Relaxed structures from a DFT study of the aqueous cleavage of the Si-O bond of Si(C(CH3)3)(OH)2-OSiH3 (a cluster model of a low-k film or a silane's monolayer) by OH⁻; 3 further explicit waters

They can include metastable forms and fragments. Learned potentials proposed many of the starting structures.

The reactants' complex (4 C, 21 H, 7 O and 2 Si atoms, charge -1, singlet), relaxed in B3LYP-D4 in a continuum of water:
34
pbc="F F F"
C -1.126 1.538 1.799
C 0.262 1.402 1.14
C 1.226 0.712 2.126
C 0.805 2.805 0.8
Si 0.11 0.359 -0.426
O -0.497 -1.107 -0.193
O -0.794 1.22 -1.524
O 1.64 0.255 -1.084
Si 2.847 -0.807 -1.39
O -2.752 -0.431 -2.672
O -3.129 -1.162 0.018
O 0.855 -2.962 1.113
O -0.827 -2.467 -2.446
H -1.057 2.15 2.717
H -1.538 0.557 2.085
H -1.852 2.026 1.128
H 2.235 0.596 1.698
H 1.323 1.31 3.05
H 0.867 -0.289 2.416
H 0.137 3.346 0.11
H 0.897 3.412 1.719
H 1.802 2.755 0.334
H -3.096 -0.633 -1.772
H -1.487 0.706 -2
H 3.518 -1.23 -0.134
H 3.845 -0.138 -2.261
H 2.335 -2.016 -2.086
H -2.115 -1.165 -2.821
H -3.387 -0.453 0.626
H -2.122 -1.143 0.013
H 0.35 -2.236 0.635
H 1.358 -2.494 1.795
H -0.643 -1.99 -1.579
H 0.008 -2.424 -2.935

The products' complex (4 C, 21 H, 7 O and 2 Si atoms, charge -1, singlet), relaxed in B3LYP-D4 in a continuum of water:
34
pbc="F F F"
C 1.68 -0.454 -2.932
C 0.195 -0.151 -2.643
C -0.213 1.14 -3.385
C -0.67 -1.323 -3.15
Si -0.058 0.072 -0.796
O 0.871 1.343 -0.285
O 0.38 -1.293 0.01
O 0.07 -1.042 2.585
Si 0.302 -2.188 3.697
O -1.656 0.401 -0.523
O 1.157 1.302 2.438
O -1.089 2.792 2.903
O -2.195 0.296 2.14
H 1.834 -0.587 -4.018
H 2.014 -1.378 -2.433
H 2.338 0.366 -2.6
H 0.391 2.005 -3.066
H -0.064 1.012 -4.472
H -1.274 1.389 -3.221
H -1.744 -1.143 -2.982
H -0.521 -1.46 -4.236
H -0.404 -2.272 -2.656
H 1.055 1.395 0.685
H 0.279 -1.267 1.017
H 0.601 -3.522 3.09
H -0.893 -2.386 4.575
H 1.445 -1.877 4.611
H -1.94 0.381 0.43
H 0.804 0.361 2.585
H 2.02 1.351 2.875
H -0.209 2.362 2.775
H -1.162 3.43 2.176
H -1.393 -0.254 2.375
H -1.949 1.201 2.431

An intermediate (4 C, 21 H, 7 O and 2 Si atoms, charge -1, singlet), relaxed in B3LYP-D4 in a continuum of water:
34
pbc="F F F"
C 0.811 -1.624 2.24
C 0.89 -0.213 1.627
C 0.455 0.778 2.727
C 2.36 0.076 1.254
Si -0.186 -0.007 0.036
O -0.171 1.798 0.046
O 0.615 0.124 -1.482
O -0.387 -1.739 -0.335
Si 0.461 -2.839 -1.168
O -1.326 -0.184 -3.5
O -3.135 1.302 -1.869
O -1.883 0.072 0.298
O -1.143 3.268 -1.949
H 1.396 -1.661 3.178
H -0.225 -1.908 2.486
H 1.218 -2.397 1.573
H 1.039 0.601 3.649
H -0.61 0.661 2.989
H 0.622 1.828 2.441
H 2.485 1.087 0.835
H 3.007 0.005 2.148
H 2.741 -0.643 0.512
H -0.616 2.177 0.816
H 0.923 1.025 -1.658
H 0.094 -4.199 -0.682
H 1.935 -2.699 -1.006
H 0.176 -2.811 -2.63
H -2.05 0.293 -3.041
H -2.768 0.874 -1.06
H -2.558 2.091 -1.98
H -2.26 -0.821 0.308
H -0.59 -0.144 -2.848
H -0.593 3.111 -2.731
H -0.725 2.717 -1.223

A reactant or product on its own (4 C, 12 H, 3 O and 1 Si atoms, singlet), relaxed in B3LYP-D4 in a continuum of water:
20
pbc="F F F"
C 0.365 1.635 0.529
C -0.106 0.168 0.445
C -1.615 0.095 0.759
C 0.673 -0.683 1.471
Si 0.197 -0.497 -1.282
O 1.816 -0.351 -1.571
O -0.31 -2.053 -1.492
O -0.688 0.259 -2.451
H 0.162 2.036 1.538
H 1.446 1.73 0.341
H -0.164 2.278 -0.194
H -1.804 0.476 1.778
H -1.994 -0.939 0.714
H -2.209 0.705 0.059
H 0.362 -1.741 1.448
H 0.483 -0.305 2.492
H 1.759 -0.644 1.297
H 2.165 -0.653 -2.423
H 0.051 -2.734 -0.905
H -0.588 1.217 -2.554
